Relaxed structures from a DFT study of Mo(CO)2(NO) adsorbed on Mo(321)

They can include metastable forms and reference structures, such as a clean host or a free molecule. Learned potentials proposed many of the starting structures, and made any amorphous part.

A slab (C2Mo67NO3), relaxed in rev-vdW-DF2 with the first 30 atoms held:
73
Lattice="9.9571 0 0 -1.9914 11.1768 0 0 0 22.5" pbc="T T F"
Mo 0 0 6
Mo 7.966 1.863 6
Mo 5.974 3.726 6
Mo 3.983 5.588 6
Mo 1.991 7.451 6
Mo 0 9.314 6
Mo 2.987 0.532 6.841
Mo 0.996 2.395 6.841
Mo 8.961 4.258 6.841
Mo 6.97 6.121 6.841
Mo 4.978 7.983 6.841
Mo 2.987 9.846 6.841
Mo 5.974 1.065 7.683
Mo 3.983 2.927 7.683
Mo 1.991 4.79 7.683
Mo 0 6.653 7.683
Mo 7.966 8.516 7.683
Mo 5.974 10.379 7.683
Mo 8.961 1.597 8.525
Mo 6.97 3.46 8.525
Mo 4.978 5.322 8.525
Mo 2.987 7.185 8.525
Mo 0.996 9.048 8.525
Mo -0.996 10.911 8.525
Mo 3.983 0.266 9.366
Mo 1.991 2.129 9.366
Mo 0 3.992 9.366
Mo 7.966 5.854 9.366
Mo 5.974 7.717 9.366
Mo 3.983 9.58 9.366
Mo 6.974 0.81 10.209
Mo 4.993 2.659 10.226
Mo 1.027 6.376 10.214
Mo -0.989 8.242 10.173
Mo 6.977 10.11 10.202
Mo 2.996 4.535 10.253
Mo 0.023 10.629 11.02
Mo 0.04 1.323 11.058
Mo 8.002 3.178 11.062
Mo 6.003 5.018 11.07
Mo 4.029 6.905 11.09
Mo 2.032 8.769 11.082
Mo 5.032 0 11.917
Mo 3.012 1.825 11.911
Mo -0.976 5.56 11.872
Mo 6.979 7.436 11.893
Mo 5.051 9.337 11.869
Mo 1.02 3.734 11.95
Mo 8.018 0.56 12.735
Mo -0.014 7.917 12.658
Mo 7.988 9.855 12.672
Mo 5.958 2.35 12.81
Mo 4.009 4.182 12.792
Mo 2.07 6.131 12.961
Mo 0.964 1.175 13.491
Mo 8.908 2.933 13.494
Mo 6.956 4.777 13.474
Mo 5.065 6.708 13.487
Mo 3.116 8.609 13.542
Mo 0.789 10.393 13.537
Mo 3.903 1.517 14.348
Mo 2.066 3.417 14.313
Mo 8.031 7.154 14.284
Mo 6.059 9.168 14.272
Mo 4.056 10.837 14.297
Mo -0.173 5.35 14.357
C -0.728 9.086 14.533
N 1.684 6.044 15.037
Mo 1.056 8.015 15.052
C 2.184 9.794 15.195
O 8.047 9.052 15.303
O 1.445 4.81 15.746
O 2.549 10.967 15.796

A slab (C2Mo67NO3), relaxed in rev-vdW-DF2 with the first 30 atoms held:
73
Lattice="9.9571 0 0 -1.9914 11.1768 0 0 0 22.5" pbc="T T F"
Mo 0 0 6
Mo 7.966 1.863 6
Mo 5.974 3.726 6
Mo 3.983 5.588 6
Mo 1.991 7.451 6
Mo 0 9.314 6
Mo 2.987 0.532 6.841
Mo 0.996 2.395 6.841
Mo 8.961 4.258 6.841
Mo 6.97 6.121 6.841
Mo 4.978 7.983 6.841
Mo 2.987 9.846 6.841
Mo 5.974 1.065 7.683
Mo 3.983 2.927 7.683
Mo 1.991 4.79 7.683
Mo 0 6.653 7.683
Mo 7.966 8.516 7.683
Mo 5.974 10.379 7.683
Mo 8.961 1.597 8.525
Mo 6.97 3.46 8.525
Mo 4.978 5.322 8.525
Mo 2.987 7.185 8.525
Mo 0.996 9.048 8.525
Mo -0.996 10.911 8.525
Mo 3.983 0.266 9.366
Mo 1.991 2.129 9.366
Mo 0 3.992 9.366
Mo 7.966 5.854 9.366
Mo 5.974 7.717 9.366
Mo 3.983 9.58 9.366
Mo 6.98 0.809 10.185
Mo 5 2.662 10.227
Mo 2.991 4.518 10.22
Mo 1.008 6.38 10.223
Mo -0.979 8.25 10.211
Mo 6.991 10.107 10.212
Mo 0.035 1.339 11.081
Mo 7.994 3.176 11.072
Mo 5.992 5.039 11.078
Mo 4.02 6.89 11.061
Mo 2.025 8.749 11.058
Mo 0.058 10.614 11.058
Mo 4.978 9.277 11.849
Mo 4.999 -0.001 11.897
Mo 3.048 1.891 11.9
Mo 1.009 3.733 11.943
Mo 8.949 5.582 11.887
Mo 6.99 7.452 11.921
Mo 7.985 0.477 12.671
Mo 1.989 6.105 12.738
Mo 6.031 2.429 12.777
Mo 3.995 4.287 12.777
Mo -0.002 7.948 12.775
Mo 8.009 9.823 12.762
Mo 1.081 0.977 13.456
Mo 6.975 4.925 13.499
Mo 4.925 6.659 13.494
Mo 2.996 8.503 13.472
Mo 1.075 10.389 13.479
Mo 8.859 2.981 13.701
Mo 3.943 1.666 14.239
Mo 7.996 7.23 14.335
Mo 5.897 9.11 14.288
Mo 4.064 10.896 14.261
Mo 1.825 3.347 14.417
Mo -0.027 5.42 14.373
C 7.299 1.66 14.521
N 0.293 2.082 15.007
Mo 9.023 0.459 15.098
O 6.037 1.686 15.15
O 1.107 4.708 15.686
C 7.421 9.766 15.663
O 7.651 8.557 15.997

A slab (C2Mo67NO3), relaxed in rev-vdW-DF2 with the first 30 atoms held:
73
Lattice="9.9571 0 0 -1.9914 11.1768 0 0 0 22.5" pbc="T T F"
Mo 0 0 6
Mo 7.966 1.863 6
Mo 5.974 3.726 6
Mo 3.983 5.588 6
Mo 1.991 7.451 6
Mo 0 9.314 6
Mo 2.987 0.532 6.841
Mo 0.996 2.395 6.841
Mo 8.961 4.258 6.841
Mo 6.97 6.121 6.841
Mo 4.978 7.983 6.841
Mo 2.987 9.846 6.841
Mo 5.974 1.065 7.683
Mo 3.983 2.927 7.683
Mo 1.991 4.79 7.683
Mo 0 6.653 7.683
Mo 7.966 8.516 7.683
Mo 5.974 10.379 7.683
Mo 8.961 1.597 8.525
Mo 6.97 3.46 8.525
Mo 4.978 5.322 8.525
Mo 2.987 7.185 8.525
Mo 0.996 9.048 8.525
Mo -0.996 10.911 8.525
Mo 3.983 0.266 9.366
Mo 1.991 2.129 9.366
Mo 0 3.992 9.366
Mo 7.966 5.854 9.366
Mo 5.974 7.717 9.366
Mo 3.983 9.58 9.366
Mo 6.975 0.802 10.214
Mo 4.992 2.651 10.234
Mo 3.005 4.516 10.226
Mo 1.023 6.378 10.217
Mo -0.988 8.241 10.177
Mo 6.98 10.109 10.213
Mo 0.026 10.629 11.029
Mo 0.035 1.325 11.069
Mo 8.003 3.171 11.071
Mo 6.002 5.014 11.067
Mo 4.033 6.902 11.084
Mo 2.027 8.799 11.078
Mo -0.987 5.542 11.849
Mo 3.003 1.834 11.941
Mo 1.025 3.732 11.947
Mo 6.989 7.425 11.895
Mo 5.044 9.325 11.875
Mo 3.041 11.173 11.925
Mo 8.019 0.552 12.736
Mo 0.011 7.914 12.678
Mo 7.995 9.858 12.685
Mo 5.957 2.353 12.816
Mo 3.982 4.218 12.801
Mo 2.041 6.124 12.756
Mo 0.957 1.176 13.491
Mo 8.908 2.936 13.501
Mo 6.972 4.763 13.486
Mo 5.044 6.677 13.483
Mo 3.073 8.537 13.55
Mo 0.792 10.384 13.577
Mo 8.026 7.13 14.241
Mo 3.911 1.558 14.347
Mo -0.049 5.384 14.33
Mo 6.035 9.139 14.253
Mo 4.037 10.817 14.275
Mo 2.063 3.511 14.355
C -0.701 9.084 14.535
Mo 1.08 7.992 15.122
C 2.177 9.785 15.224
O 8.049 9.018 15.258
N 1.189 6.135 15.76
O 2.577 10.957 15.796
O 1.573 4.833 15.928
